Relaxed structures: Ru3Pt on amorphous HfSiO4

The learned potential PET-MAD made the oxide and the electrode by melting and quenching. DFT then relaxed the atoms toward forces of 0.1 eV/Å.

A periodic stack of oxide and electrode (Hf19O76Pt22Ru65Si19), relaxed in r2SCAN:
201
Lattice="10.5 0 0 0 10.5 0 0 0 27.9084" pbc="T T T"
O 3.853 0.214 0.09
O 10.125 7.314 0.107
Hf 8.362 5.641 0.209
O 1.409 9.532 0.445
O 10.001 2.379 0.605
O 4.216 8.065 0.573
O 6.902 4.401 0.691
Si 5.65 3.475 1.088
O 4.183 4.297 1.289
O 9.336 10.097 1.461
O 7.461 6.949 1.615
Hf 0.818 6.406 1.744
Hf 7.715 8.893 1.868
O 2.914 6.284 1.962
Si 1.673 9.568 2.047
O 5.903 9.565 1.999
O 9.592 5.431 2.061
Si 4.549 8.67 2.073
Hf 9.861 1.422 2.272
O 1.542 4.248 2.445
O 5.92 2.861 2.542
Si 3.091 4.742 2.49
O 3.204 9.438 2.548
O 0.75 8.34 2.585
O 1.156 0.437 2.773
O 8.032 1.354 3.006
O 4.881 7.465 3.087
Hf 7.845 5.988 3.539
Si 7.168 2.609 3.563
O 8.16 3.915 3.569
O 8.563 8.117 3.599
O 0.937 6.318 3.826
O 0.087 2.359 3.962
O 3.725 4.602 3.954
Hf 0.054 4.452 4.056
Hf 10.305 7.841 4.654
Hf 1.51 1.11 4.837
O 6.444 6.055 4.844
O 3.315 1.801 4.93
O 9.3 5.873 4.867
O 6.5 2.345 4.989
Hf 4.853 7.154 5.013
O 0.612 9.66 5.266
O 1.483 4.198 5.419
Si 2.966 4.817 5.441
O 4.994 9.05 5.375
O 3.147 6.401 5.678
Hf 4.909 2.241 6.082
O 2.704 10.034 6.305
O 3.97 4.026 6.451
O 9.805 7.778 6.585
O 0.765 1.171 6.722
Si 4.253 9.66 6.683
O 5.022 0.523 7.028
Si 1.165 10.018 7.028
O 4.252 8.435 7.746
Ru 8.994 6.446 7.839
Ru 5.135 4.577 8.146
Ru 10.486 8.536 8.372
Pt 9.503 4.052 8.595
Ru 0.26 1.704 8.706
Pt 6.12 2.095 8.684
Ru 6.774 6.335 8.785
Ru 2.727 7.727 9.012
Ru 2.822 4.678 9.101
Ru 0.785 6.135 9.072
Ru 8.016 8.505 9.466
Ru 1.813 10.132 9.5
Ru 5.231 8.379 9.635
Ru 8.562 2.022 9.895
Ru 2.196 2.267 9.878
Ru 7.104 4.134 9.874
Ru 6.985 0.001 10.082
Pt 4.398 0.531 10.125
Ru 9.843 10.229 10.204
Ru 4.783 5.848 10.312
Ru 8.906 6.035 10.407
Pt 4.543 3.285 10.602
Ru 0.512 4.341 10.727
Ru 0.897 8.152 10.786
Ru 2.422 6.083 11.084
Ru 3.31 8.854 11.226
Ru 6.7 7.288 11.408
Pt 0.147 1.939 11.553
Ru 6.692 2.225 11.655
Ru 9.034 8.185 11.847
Ru 2.413 0.642 11.851
Ru 8.672 3.775 11.959
Ru 5.707 9.474 12.082
Ru 6.181 4.816 12.224
Pt 2.491 3.475 12.31
Ru 8.043 10.449 12.33
Pt 0.217 6.233 12.5
Pt 4.407 6.827 12.721
Ru 4.556 1.74 12.76
Pt 0.174 10.074 12.821
Pt 8.294 6.02 13.377
Ru 2.016 8.209 13.446
Pt 9.045 1.811 13.754
Pt 0.263 3.778 13.852
Ru 7.327 8.53 13.915
Ru 6.816 3.09 14.023
Ru 4.38 4.058 14.042
Pt 2.33 5.67 13.993
Pt 3.719 10.121 13.97
Ru 1.824 1.567 14.207
Ru 6.335 0.442 14.299
Ru 10.026 8 14.411
Ru 6.247 5.625 14.79
Pt 4.922 7.991 14.94
Ru 4.194 1.898 15.244
Ru 8.879 10.171 15.171
Ru 1.102 9.877 15.279
Ru 8.49 4.261 15.603
Ru 0.155 5.728 15.556
Ru 2.15 3.606 15.766
Ru 10.449 2.111 16.015
Ru 8.287 6.905 15.988
Ru 1.898 7.588 16.003
Ru 7.808 1.9 16.23
Pt 3.907 5.573 16.224
Ru 5.894 3.652 16.349
Ru 6.758 9.28 16.372
Ru 3.893 9.665 16.651
Ru 2.273 1.219 16.752
Ru 5.539 1.031 17.129
Ru 5.836 7.042 17.146
Pt 10 8.718 17.142
Ru 1.657 5.482 17.695
Ru 1.856 9.44 17.819
Pt 3.931 3.034 17.899
Ru 9.233 3.397 17.912
Ru 7.325 5.142 17.918
Ru 9.723 5.903 17.862
Ru 1.216 3.144 18.028
Ru 3.425 7.437 18.014
Pt 10.403 0.756 18.233
Pt 7.881 0.148 18.271
Ru 7.873 7.836 18.328
Ru 6.828 2.716 18.478
Pt 5.525 9.234 18.627
Ru 4.884 5.324 18.715
Pt 0.92 7.436 19.126
O 8.539 7.672 20.364
O 5.077 5.892 20.721
Hf 7.105 6.204 20.686
O 10.365 9.626 20.909
O 7.98 4.566 21.254
Si 9.382 8.486 21.489
O 1.821 1.624 21.642
Hf 0.084 0.823 21.905
O 4.46 1.16 22.01
O 9.365 2.346 21.958
O 3.51 3.665 21.997
Hf 3.839 5.546 22.203
O 2.054 6.313 22.246
Si 3.204 2.116 22.268
Si 9.011 3.887 22.292
O 10.385 4.751 22.323
O 10.158 7.404 22.41
O 6.96 7.125 22.481
O 8.349 9.312 22.462
Si 0.558 6.133 22.833
Si 7.18 8.5 23.283
O 5.814 9.375 23.348
O 0.358 0.056 23.699
Hf 5.247 0.662 23.757
O 6.891 1.66 23.8
O 8.294 3.943 23.763
O 4.872 5.877 23.854
O 3.163 1.923 23.962
O 0.652 6.056 24.45
Si 7.328 2.979 24.626
O 7.735 8.403 24.825
O 3.248 4.317 24.92
O 5.915 3.704 25.011
Si 4.796 4.874 25.108
Si 2.58 2.869 25.186
Si 0.793 10.073 25.157
O 0.988 2.939 25.266
O 2.385 9.997 25.377
O 0.206 8.597 25.74
O 4.907 0.62 25.788
O 8.177 2.563 25.945
O 5.536 8.471 26.24
O 10.466 0.489 26.306
Hf 0.715 6.582 26.291
Si 7.105 8.135 26.295
O 2.655 7.421 26.469
O 3.138 2.377 26.623
Hf 9.993 2.817 26.582
O 4.85 5.443 26.608
O 7.48 6.617 26.693
Hf 3.758 9.23 26.667
O 9.792 4.836 26.865
Si 4.368 1.438 27.102
O 7.914 9.015 27.498
Hf 10.017 9.407 27.561
O 1.659 5.573 27.822
Hf 3.568 6.231 27.842
O 5.445 2.357 27.864

A periodic stack of oxide and electrode (Hf19O76Pt22Ru65Si19), relaxed in r2SCAN:
201
Lattice="10.5 0 0 0 10.5 0 0 0 26.7307" pbc="T T T"
Si 3.64 4.105 0.087
O 3.189 5.685 0.062
Si 6.395 6.645 0.115
Si 6.83 3.709 0.212
O 7.285 5.273 0.156
O 3.369 8.365 0.183
Si 2.857 9.898 0.284
O 7.205 7.964 0.484
O 0.076 6.296 0.783
Si 10.3 10.27 0.831
O 6.541 0.249 0.955
Si 3.641 6.955 0.986
O 3.823 0.308 1.226
O 5.207 6.63 1.248
O 1.441 10.052 1.169
O 9.462 9.117 1.519
O 7.343 3.113 1.61
O 3.275 3.542 1.567
O 10.155 1.132 1.721
O 10.445 3.707 1.766
Si 5.262 0.418 2.001
Hf 7.572 9.092 2.076
O 2.824 7.056 2.349
Hf 8.977 2.708 2.623
Hf 0.113 5.443 2.578
O 5.447 9.525 2.893
Hf 1.305 0.917 3.044
O 5.213 1.658 2.998
Si 3.052 3.705 3.145
O 7.998 0.309 3.239
O 1.896 4.81 3.409
O 7.571 7.782 3.507
O 2.689 2.226 3.729
O 9.067 4.644 3.698
O 10.436 2.001 4.116
O 4.312 4.075 4.112
O 1.143 10.041 4.24
Hf 2.712 6.688 4.313
O 0.599 6.873 4.308
O 7.853 2.523 4.426
O 4.79 6.969 4.484
Si 7.671 0.9 4.69
Hf 4.899 9.132 4.846
Hf 4.703 2.044 4.949
Si 7.572 7.506 5.08
O 2.998 8.474 5.1
O 3.706 0.286 5.218
O 6.192 0.595 5.255
O 7.12 5.965 5.336
Hf 8.228 4.253 5.565
O 8.87 0.573 5.747
Si 10.104 1.642 5.687
O 9.004 7.864 5.67
O 6.099 3.564 5.831
Hf 5.078 5.393 5.762
Si 10.404 7.083 5.795
O 6.523 8.469 5.869
O 3.066 5.613 5.995
Hf 2.014 9.875 6.171
O 0.956 1.113 6.333
O 10.032 5.56 6.262
O 9.607 2.998 6.418
O 0.845 8.149 6.617
Pt 3.39 2.331 7.695
Ru 5.7 8.374 7.793
Ru 5.662 3.525 7.927
Ru 10.44 4.301 7.932
Ru 2.871 5.094 8.005
Pt 7.829 5.114 8.376
Pt 1.19 0.91 8.513
Ru 7.668 1.943 8.457
Ru 5.347 5.894 8.599
Ru 3.71 10.123 8.565
Ru 1.189 8.611 8.685
Ru 3.514 7.627 8.847
Ru 6.74 10.027 8.962
Pt 9.314 10.218 9.05
Ru 5.311 1.446 9.329
Ru 1.149 6.179 9.279
Pt 9.099 7.339 9.355
Ru 1.487 3.58 9.643
Ru 9.711 2.309 9.769
Ru 4.011 4.031 10.051
Ru 9.657 4.831 10.171
Ru 6.583 3.696 10.264
Pt 2.917 1.47 10.487
Pt 5.663 7.991 10.457
Ru 0.585 0.153 10.86
Ru 7.383 1.303 10.905
Pt 2.92 9.197 10.866
Pt 7.995 9.14 11.116
Ru 7.464 5.898 11.231
Pt 3.666 6.492 11.2
Pt 0.43 7.95 11.165
Pt 1.429 5.281 11.735
Ru 5.171 2.239 11.782
Ru 8.548 3.51 11.926
Pt 0.54 2.643 12.068
Ru 5.312 4.801 12.213
Ru 5.952 10.261 12.497
Pt 9.229 0.565 12.668
Pt 3.012 3.247 12.794
Pt 9.562 5.942 12.801
Pt 3.462 0.478 12.939
Pt 6.66 7.739 13.019
Ru 1.322 9.495 13.006
Ru 9.393 8.506 13.244
Ru 3.505 8.157 13.31
Ru 6.986 1.886 13.5
Ru 7.415 4.851 13.754
Ru 3.154 5.637 13.804
Ru 1.14 7.189 13.913
Ru 0.754 4.514 14.2
Pt 0.755 1.143 14.28
Ru 9.144 2.759 14.376
Ru 5.24 3.613 14.476
Ru 7.646 9.986 14.516
Ru 5.352 6.287 14.71
Ru 5.184 0.922 14.891
Ru 8.383 7.104 15.049
Ru 5.218 8.906 15.036
Ru 2.868 10.018 15.332
Pt 2.934 2.329 15.352
Ru 0.065 9.261 15.389
Ru 3.004 7.404 15.793
Ru 9.164 4.692 15.917
Ru 7.006 2.326 16.011
Ru 0.43 3.06 16.204
Ru 2.359 4.867 16.228
Ru 0.323 6.697 16.195
Ru 6.679 4.883 16.261
Ru 9.036 0.928 16.375
Ru 6.322 7.562 16.798
Ru 6.511 10.298 16.78
Ru 1.165 0.803 16.884
Ru 4.675 3.529 16.979
Ru 8.752 8.991 17.086
Ru 4.268 1.145 17.335
Ru 4.546 5.974 17.33
Ru 1.731 8.903 17.459
Ru 4.305 9.11 17.462
Pt 8.46 6.412 17.611
Ru 0.233 4.829 17.992
Pt 2.252 2.943 18.082
Ru 2.145 6.519 18.178
Ru 10.383 7.692 18.632
Ru 10.256 10.256 18.59
Ru 2.623 0.26 18.91
Ru 4.136 7.59 19.196
O 9.911 4.274 19.9
Ru 1.99 8.393 19.982
O 10.107 1.115 20.195
Hf 0.791 2.753 20.245
O 9.331 6.941 20.367
O 2.474 1.526 20.747
O 7.361 5.063 20.656
Si 8.927 5.304 20.683
O 4.14 3.67 21.344
O 7.895 0.332 21.406
Si 9.359 0.964 21.671
O 6.36 2.441 21.67
Si 3.105 2.578 21.831
O 1.072 7.454 21.825
Hf 5.959 4.363 21.917
Si 9.985 7.113 21.882
O 1.663 3.448 22.093
O 9.349 2.517 22.203
O 9.608 5.532 22.206
Si 6.706 1.021 22.277
O 5.443 0.046 22.454
O 10.19 0.046 22.671
O 9.197 8.146 22.793
O 4.837 5.791 22.962
O 6.74 7.572 23.24
O 2.197 9.654 23.162
O 3.365 1.867 23.272
O 7.206 4.331 23.487
Hf 2.188 7.608 23.536
O 7.438 1.369 23.754
O 4.163 8.162 23.842
Hf 3.98 10.471 23.772
Si 5.358 7.009 23.86
Hf 8.603 3.187 24.019
Si 8.097 8.024 23.997
Hf 1.459 3.627 24.205
O 1.625 5.782 24.259
O 0.494 1.935 24.426
Hf 0.668 10.453 24.367
O 7.814 9.403 24.761
O 10.11 4.357 24.875
O 0.82 8.159 24.868
O 8.718 6.925 25.004
O 5.237 0.27 25.272
O 5.633 6.688 25.419
Hf 7.07 0.5 25.605
Hf 10.484 6.324 25.566
O 2.537 10.485 25.553
O 2.756 3.433 25.666
O 7.575 2.686 25.858
O 9.954 10.494 26.028
O 5.222 3.734 26.64

A periodic stack of oxide and electrode (Hf19O76Pt22Ru65Si19), relaxed in r2SCAN:
201
Lattice="10.5 0 0 0 10.5 0 0 0 26.3852" pbc="T T T"
Hf 5.575 3.117 0.15
O 8.707 8.341 0.228
O 3.683 10.436 0.26
O 5.415 6.51 0.385
O 8.95 0.792 0.462
O 5.915 9.043 0.518
O 1.511 8.659 0.834
Si 5.184 10.451 0.851
O 3.906 4.411 0.989
Hf 2.001 0.267 1.292
O 8.761 6.09 1.34
O 1.829 6.25 1.387
Si 5.471 7.741 1.436
O 0.006 3.903 1.679
Hf 1.948 4.002 1.826
O 2.455 2.068 1.868
O 6.375 3.872 1.976
Si 9.101 0.865 2.083
O 4.046 8.071 2.1
O 5.19 0.287 2.42
O 0.201 0.595 2.511
Hf 8.788 4.256 2.531
O 6.637 7.535 2.497
Hf 8.479 8.103 2.539
O 8.317 10.04 2.578
O 8.597 2.265 2.687
Hf 2.103 7.704 2.768
O 2.419 9.782 3.137
O 0.122 8.046 3.296
O 4.831 5.659 3.367
Si 5.724 4.283 3.454
O 2.08 4.221 3.765
O 9.639 5.255 4.013
Hf 4.464 9.959 4.073
O 4.897 3.087 4.153
Hf 1.182 0.561 4.389
O 7.04 4.651 4.373
O 2.755 6.861 4.41
O 8.477 8.126 4.545
Si 4.355 6.623 4.63
O 4.91 8.151 4.718
Si 10.039 8.323 4.85
O 0.652 2.344 4.893
O 3.116 0.771 4.976
Si 1.595 3.635 5.189
O 0.118 9.737 5.35
O 5.583 0.408 5.411
Si 9.991 5.618 5.539
O 0.048 7.129 5.81
Hf 4.498 2.158 5.883
O 4.902 5.774 5.907
O 0.706 4.693 6.05
O 2.765 3.202 6.229
Hf 6.661 5.027 6.417
O 8.679 5.439 6.494
O 6.196 3.139 6.676
Ru 5.863 10.122 7.286
Pt 6.522 7.648 8.04
Ru 6.828 1.777 8.139
Pt 1.875 10.272 8.164
Ru 1.688 2.548 8.284
Pt 9.404 3.661 8.337
Ru 4.083 8.743 8.309
Ru 8.122 9.841 8.339
Pt 10.011 1.039 8.457
Pt 4.097 1.259 8.533
Ru 8.762 6.342 8.527
Ru 1.819 7.592 8.488
Pt 4.083 6.067 8.633
Ru 1.248 5.131 8.859
Pt 5.297 3.383 9.785
Pt 6.129 10.315 9.875
Ru 6.672 5.734 9.971
Ru 0.1 9.43 10.138
Ru 7.832 2.634 10.222
Ru 2.762 3.715 10.248
Ru 0.003 7.031 10.192
Ru 7.867 8.119 10.339
Ru 2.042 1.117 10.378
Ru 0.159 2.809 10.428
Ru 5.111 7.79 10.419
Ru 2.78 9.117 10.505
Ru 8.617 0.385 10.611
Ru 8.932 4.895 10.633
Ru 2.497 6.604 10.65
Ru 4.329 0.72 11.356
Ru 4.556 5.448 11.561
Pt 0.9 4.959 11.764
Ru 6.784 4.133 11.985
Ru 0.115 0.74 12.162
Pt 6.779 1.444 12.352
Ru 6.626 6.704 12.396
Pt 5.992 9.308 12.373
Pt 1.916 2.57 12.549
Pt 4.473 2.998 12.523
Pt 9.351 6.631 12.511
Ru 3.75 7.81 12.574
Ru 1.227 8.016 12.628
Pt 8.979 9.226 12.563
Pt 9.184 3.028 12.681
Ru 2.553 10.256 12.819
Ru 2.398 5.975 13.851
Ru 4.607 0.735 13.978
Ru 7.88 5.025 14.005
Ru 4.951 5.121 14.114
Pt 8.738 0.932 14.245
Ru 10.48 4.777 14.169
Ru 0.424 9.896 14.366
Ru 6.244 2.938 14.62
Ru 5.309 7.628 14.626
Pt 7.953 7.581 14.579
Ru 0.511 2.268 14.695
Ru 2.561 8.48 14.847
Pt 6.675 9.955 14.841
Ru 3.206 3.2 14.884
Ru 0.186 7.521 15.159
Ru 2.424 0.653 15.394
Ru 8.794 3.242 15.611
Ru 1.504 4.835 16.111
Ru 6.625 5.821 16.056
Ru 3.625 6.378 16.092
Ru 9.012 9.46 16.08
Ru 9.214 5.72 16.164
Ru 4.501 9.578 16.162
Ru 4.675 1.718 16.459
Ru 7.265 1.288 16.615
Ru 6.656 8.295 16.824
Ru 0.981 9.456 16.868
Ru 1.697 2.475 16.995
Ru 9.974 1.321 17.093
Ru 6.38 3.605 17.172
Pt 3.841 4.103 17.372
Ru 1.166 6.839 17.484
Ru 10.061 3.847 17.661
Ru 3.006 0.307 17.847
Ru 9.471 7.698 17.837
Ru 3.239 8.155 17.848
Pt 5.281 6.351 18.216
Pt 5.786 10.357 18.249
Ru 7.929 5.419 18.265
Ru 8.421 10.127 18.342
Ru 8.091 2.579 18.606
Si 3.183 2.381 19.132
Ru 7.41 7.728 19.08
O 4.595 2.697 19.914
O 1.921 3.096 19.91
O 2.988 8.514 20.022
O 2.857 0.819 20.158
O 7.301 2.7 20.616
O 1.778 6.077 20.885
Si 2.945 7.183 20.915
O 4.447 6.57 21.029
O 10.046 1.9 21.361
Hf 1.456 1.985 21.492
Hf 5.492 3.133 21.525
Hf 3.374 9.952 21.538
O 7.934 10.223 21.82
Hf 8.262 1.654 22.048
O 5.36 9.668 22.002
O 6.439 5.23 22.189
Si 1.119 5.406 22.233
O 1.469 10.443 22.177
O 1.445 3.843 22.432
Si 4.988 5.921 22.415
O 10.087 5.867 22.362
O 2.73 7.992 22.373
O 3.703 2.014 22.521
O 4.178 4.498 22.488
O 7.345 7.706 22.541
Si 6.862 9.253 22.547
O 6.223 1.853 22.872
Hf 8.236 5.896 23.037
O 8.371 3.772 23.293
O 2.057 5.857 23.526
O 4.537 6.882 23.659
O 3.463 10.137 23.738
O 1.395 1.886 23.86
Hf 3.121 3.467 23.927
Si 2.91 7.213 23.897
Hf 5.067 0.715 24.078
O 8.438 1.403 24.204
O 6.716 9.783 24.154
Hf 1.377 10.212 24.151
O 9.994 9.653 24.398
Si 8.472 2.961 24.7
O 1.931 8.243 24.759
O 8.305 6.221 24.959
O 4.25 2.226 25.097
O 4.743 4.592 25.096
Si 0.852 2.433 25.331
O 9.925 3.146 25.38
Hf 8.421 10.077 25.417
O 7.306 3.401 25.72
O 1.93 3.566 25.711
O 3.017 6.525 25.682
O 0.166 6.675 25.859
O 1.031 0.926 25.992
O 6.009 1.044 26.317
Si 4.226 5.571 26.278
Si 9.097 6.77 26.265
Si 1.589 7.268 26.356

A periodic stack of oxide and electrode (Hf19O76Pt22Ru65Si19), relaxed in r2SCAN:
201
Lattice="10.5 0 0 0 10.5 0 0 0 27.2414" pbc="T T T"
Si 8.749 9.252 0.124
O 5.47 8.11 0.319
O 1.884 3.45 0.449
O 8.437 0.329 0.488
Hf 7.451 4.48 0.58
O 1.24 0.696 0.843
Hf 0.085 4.642 1.04
O 2.534 8.17 1.032
O 4.229 2.083 1.134
O 8.517 8.311 1.396
O 7.092 2.533 1.615
Si 7.588 0.963 1.694
Hf 4.734 9.345 1.661
Hf 2.137 2.042 1.911
O 5.619 4.727 1.909
O 8.72 5.347 1.872
O 6.209 0.168 2.017
O 0.556 6.516 2.123
Si 1.902 7.437 2.36
O 0.388 3.135 2.519
O 3.259 10.476 2.644
Hf 5.273 2.906 2.8
Hf 8.996 7.078 2.893
O 8.61 0.902 3.03
O 3.126 6.63 3.065
O 1.266 8.77 3.17
O 3.303 3.198 3.303
O 5.229 8.311 3.252
Hf 5.14 6.171 3.432
O 7.087 6.768 3.606
Si 2.136 10.048 3.743
O 1.504 1.105 3.878
O 8.597 8.875 4.037
Hf 10.158 2.412 4.283
O 5.931 4.202 4.365
Si 8.605 10.442 4.386
O 4.939 1.72 4.536
O 8.411 3.208 4.707
O 9.517 6.314 4.671
Hf 6.637 8.369 4.953
O 7.185 0.005 5.149
O 9.774 0.633 5.245
O 2.675 9.569 5.156
Hf 3.032 2.477 5.258
O 5.041 6.866 5.344
O 0.996 3.251 5.49
Si 7.1 3.821 5.466
O 5.229 9.381 6.02
Si 8.732 6.261 6.067
Hf 3.587 8.083 6.107
O 7.559 5.15 6.231
O 2.08 6.713 6.244
Hf 5.613 0.893 6.25
O 3.317 4.128 6.259
O 7.909 7.644 6.452
O 6.545 2.734 6.571
O 3.718 1.342 6.783
Hf 1.433 4.918 6.762
O 9.959 5.744 7.013
Pt 10.27 0.585 7.711
Ru 3.738 4.548 8.322
Pt 2.16 9.66 8.329
Ru 2.23 6.985 8.387
Pt 4.585 8.346 8.639
Ru 5.781 3.031 8.732
Ru 7.423 8.241 8.664
Ru 4.282 0.731 8.852
Ru 10.257 6.051 8.949
Pt 6.057 5.834 9.008
Ru 10.301 8.629 8.98
Ru 8.158 2.177 9.101
Ru 2.537 2.442 9.347
Ru 0.024 3.067 9.317
Ru 8.513 10.35 9.504
Ru 1.716 4.874 9.774
Ru 6.112 9.982 10.013
Pt 0.72 0.621 10.117
Ru 3.789 6.34 10.229
Ru 8.526 7.062 10.507
Ru 7.113 4.056 10.637
Ru 4.198 3.792 10.703
Ru 1.293 7.394 10.686
Ru 6.071 7.667 10.84
Pt 3.128 9.415 10.775
Ru 9.591 4.854 10.942
Ru 5.955 1.889 10.984
Ru 9.815 9.203 11.378
Ru 3.597 1.357 11.494
Pt 9.344 2.286 11.45
Ru 1.479 2.885 11.613
Pt 7.72 0.317 12.06
Pt 1.997 5.451 12.402
Pt 3.859 7.543 12.528
Ru 5.269 9.829 12.489
Pt 5.357 5.258 12.564
Ru 0.745 0.624 12.711
Ru 7.864 5.559 12.689
Pt 10.107 6.879 12.733
Ru 7.664 8.241 12.656
Ru 1.535 8.817 12.892
Ru 7.312 2.992 13.003
Pt 3.408 3.393 13.426
Pt 10.194 4.069 13.442
Ru 3.152 0.296 13.86
Ru 5.388 1.517 13.916
Ru 9.598 9.435 13.956
Ru 9.219 1.522 14.092
Ru 3.746 5.888 14.52
Pt 5.65 7.973 14.507
Ru 7.151 10.245 14.546
Pt 1.277 2.324 14.755
Ru 8.342 7.22 14.836
Ru 5.444 3.975 14.992
Ru 3.038 8.416 15
Pt 8.138 4.523 15.09
Ru 1.529 4.998 15.148
Ru 0.561 7.475 15.069
Pt 1.112 10.134 15.551
Ru 7.177 2.109 15.684
Ru 3.755 2.164 15.768
Ru 4.774 10.265 15.803
Ru 6.575 6.14 16.323
Ru 9.069 0.191 16.377
Ru 9.712 2.756 16.369
Ru 7.116 8.725 16.644
Ru 4.371 7.179 16.745
Ru 9.867 5.699 16.765
Ru 3.536 4.728 16.868
Ru 9.555 8.143 17.013
Ru 1.791 6.731 17.081
Pt 1.503 1.668 17.401
Ru 5.613 3.152 17.446
Ru 2.794 9.176 17.442
Ru 1.138 4.228 17.567
Ru 6.766 0.706 17.689
Ru 7.922 4.062 17.681
Ru 4.399 0.966 17.985
Ru 0.418 9.88 18.097
Ru 7.945 6.721 18.22
Ru 5.289 9.082 18.293
Ru 9.031 1.635 18.428
Pt 5.485 5.441 18.644
Ru 3.325 3.073 18.684
Ru 8.3 9.582 18.721
Pt 3.576 7.274 19.159
Pt 2.477 0.373 19.526
O 0.603 4.543 20.03
O 8.953 6.403 20.095
O 8.533 3.86 20.456
Si 9.637 5.035 20.595
O 3.126 3.554 20.666
O 7.737 9.584 20.792
Si 1.828 4.426 21.134
Hf 7.651 7.639 21.133
O 6.03 3.411 21.289
O 5.57 0.607 21.424
O 8.023 1.605 21.389
O 2.246 5.939 21.534
Si 7.595 3.15 21.586
Si 7.135 0.289 21.723
Hf 4.518 2.286 21.762
O 9.88 5.241 22.159
O 6.046 7.32 22.265
O 1.236 3.601 22.396
O 2.207 8.476 22.377
O 8.969 7.584 22.617
Si 2.248 6.935 22.828
O 2.574 1.503 23.01
O 7.902 3.64 23.106
O 3.675 3.696 23.315
Si 9.784 6.368 23.306
O 7.409 10.346 23.252
Si 2.184 3.014 23.548
Hf 2.668 10.037 23.489
O 3.708 6.7 23.569
Si 5.34 6.809 23.626
O 5.522 1.991 23.694
O 0.861 6.645 23.7
O 6.002 5.279 23.872
O 4.493 9.818 24.025
Si 7.527 4.657 24.314
O 8.761 5.706 24.442
Hf 6.045 0.283 24.582
O 1.575 3.383 24.982
Hf 4.885 3.586 24.97
O 5.806 7.594 24.956
O 1.8 9.825 25.125
O 6.908 3.842 25.611
O 3.805 2.096 25.773
O 3.616 4.731 25.98
O 7.623 8.833 26.217
Si 2.079 4.299 26.282
Si 6.509 7.624 26.442
O 5.975 1.009 26.468
O 1.014 5.446 26.657
O 7.106 6.192 26.848
O 10.254 9.077 26.86
Si 4.443 1.248 26.975
Hf 1.637 9.597 27.083
O 9.19 3.796 27.227
O 3.751 10.309 27.203
